Relaxed structures: I41/amd Sn(100) on P63/mmc RhTe(10-10)

5 cells of Sn(100) on 4 of RhTe(10-10), with [010] along [0001]; the film is strained by +0.6% and −2.5% in the plane and +0.9% along its normal. The learned potential PET-MAD placed the film on the substrate, for up to three pairs of terminations. DFT then relaxed up to 6 Å on each side of the interface, with the rest of the substrate held and the rest of the film rigid, and the same atoms of each slab alone.

The interface (Rh32Sn40Te32), relaxed in r2SCAN+rVV10:
104
Lattice="0 5.6933 0 -16.0231 0 0 0 0 38.4" pbc="T T F"
Te -12.02 1.421 7.171
Te -8.014 1.421 7.171
Te -4.009 1.421 7.171
Te -0.003 1.421 7.171
Rh -14.025 0.047 8.411
Rh -10.019 0.047 8.411
Rh -6.013 0.047 8.411
Rh -2.007 0.047 8.411
Rh -14.019 2.793 8.408
Rh -10.013 2.793 8.408
Rh -6.007 2.793 8.408
Rh -2.001 2.793 8.408
Te -12.02 4.268 9.366
Te -8.015 4.268 9.366
Te -4.009 4.268 9.366
Te -0.003 4.268 9.366
Te -14.021 1.423 10.633
Te -10.015 1.423 10.633
Te -6.009 1.423 10.633
Te -2.003 1.423 10.633
Rh -12.017 2.849 11.718
Rh -8.011 2.849 11.718
Rh -4.005 2.849 11.718
Rh 0 2.849 11.718
Rh -12.018 5.69 11.717
Rh -8.012 5.69 11.717
Rh -4.006 5.69 11.717
Rh -0.001 5.69 11.717
Te -14.02 4.27 12.894
Te -10.014 4.27 12.894
Te -6.009 4.27 12.894
Te -2.003 4.27 12.894
Te -12.017 1.423 14.05
Te -8.011 1.423 14.05
Te -4.006 1.423 14.05
Te 0 1.423 14.05
Rh -14.03 0 15.19
Rh -10.017 0.012 15.209
Rh -6.006 0.002 15.189
Rh -14.016 2.846 15.189
Rh -6.019 2.848 15.191
Rh -2.004 2.837 15.207
Rh -10.017 2.852 15.202
Rh -2.005 5.689 15.199
Te -12.018 4.275 16.337
Te -8.019 4.287 16.342
Te -4.007 4.266 16.333
Te -0.006 4.255 16.341
Te -14.034 1.43 17.503
Te -6.028 1.418 17.503
Te -2.015 1.418 17.545
Te -10.027 1.433 17.55
Rh -12.048 0.032 18.647
Rh -4.038 2.818 18.64
Rh -12.041 2.858 18.646
Rh -8.028 2.854 18.641
Rh -4.029 5.685 18.637
Rh -0.017 5.69 18.636
Rh -8.011 0.033 18.687
Rh -16.018 2.817 18.681
Te -6.02 4.246 19.782
Te -14.033 4.297 19.782
Te -10.039 4.277 19.829
Te -2.025 4.27 19.814
Sn -15.67 1.324 20.982
Sn -4.457 1.343 20.956
Sn -12.479 1.509 20.965
Sn -7.645 1.526 20.981
Sn -10.13 0.283 22.391
Sn -2.126 2.594 22.384
Sn -12.664 4.112 22.81
Sn -4.636 4.457 22.801
Sn -7.715 4.014 22.946
Sn -15.75 4.533 22.94
Sn -8.987 2.749 25.329
Sn -5.685 2.863 25.335
Sn -2.463 2.867 25.342
Sn -10.477 5.625 25.342
Sn -7.226 0.124 25.38
Sn -4.057 0.144 25.376
Sn -0.944 0.063 25.36
Sn -15.251 2.719 25.379
Sn -12.101 2.673 25.367
Sn -13.701 5.648 25.358
Sn -15.488 2.835 28.355
Sn -12.283 2.835 28.355
Sn -9.078 2.835 28.355
Sn -5.874 2.835 28.355
Sn -2.669 2.835 28.355
Sn -13.44 5.679 28.354
Sn -10.235 5.679 28.354
Sn -7.031 5.679 28.354
Sn -3.826 5.679 28.354
Sn -0.621 5.679 28.354
Sn -15.111 2.837 31.319
Sn -11.906 2.837 31.319
Sn -8.702 2.837 31.319
Sn -5.497 2.837 31.319
Sn -2.292 2.837 31.319
Sn -13.81 5.683 31.32
Sn -10.605 5.683 31.32
Sn -7.4 5.683 31.32
Sn -4.196 5.683 31.32
Sn -0.991 5.683 31.32

The strained slab of I41/amd Sn(100) alone (Sn40), relaxed in r2SCAN+rVV10:
40
Lattice="0 5.6933 0 -16.0231 0 0 0 0 22.4" pbc="T T F"
Sn -15.415 2.84 6.775
Sn -12.211 2.84 6.775
Sn -9.006 2.84 6.775
Sn -5.801 2.84 6.775
Sn -2.597 2.84 6.775
Sn -13.767 5.687 6.776
Sn -10.562 5.687 6.775
Sn -7.358 5.687 6.776
Sn -4.153 5.687 6.776
Sn -0.949 5.687 6.776
Sn -15.305 2.841 9.701
Sn -12.101 2.841 9.701
Sn -8.896 2.841 9.701
Sn -5.692 2.841 9.701
Sn -2.487 2.841 9.701
Sn -13.874 5.688 9.702
Sn -10.669 5.688 9.702
Sn -7.465 5.688 9.702
Sn -4.26 5.688 9.702
Sn -1.055 5.688 9.702
Sn -15.61 2.845 12.679
Sn -12.406 2.845 12.679
Sn -9.201 2.845 12.679
Sn -5.996 2.845 12.679
Sn -2.792 2.845 12.679
Sn -13.563 5.689 12.678
Sn -10.358 5.689 12.678
Sn -7.153 5.689 12.678
Sn -3.949 5.689 12.678
Sn -0.744 5.689 12.678
Sn -13.932 0 15.644
Sn -10.728 0 15.644
Sn -7.523 0 15.644
Sn -4.319 0 15.644
Sn -1.114 0 15.644
Sn -15.234 2.848 15.643
Sn -12.029 2.848 15.643
Sn -8.824 2.848 15.643
Sn -5.62 2.848 15.643
Sn -2.415 2.848 15.643
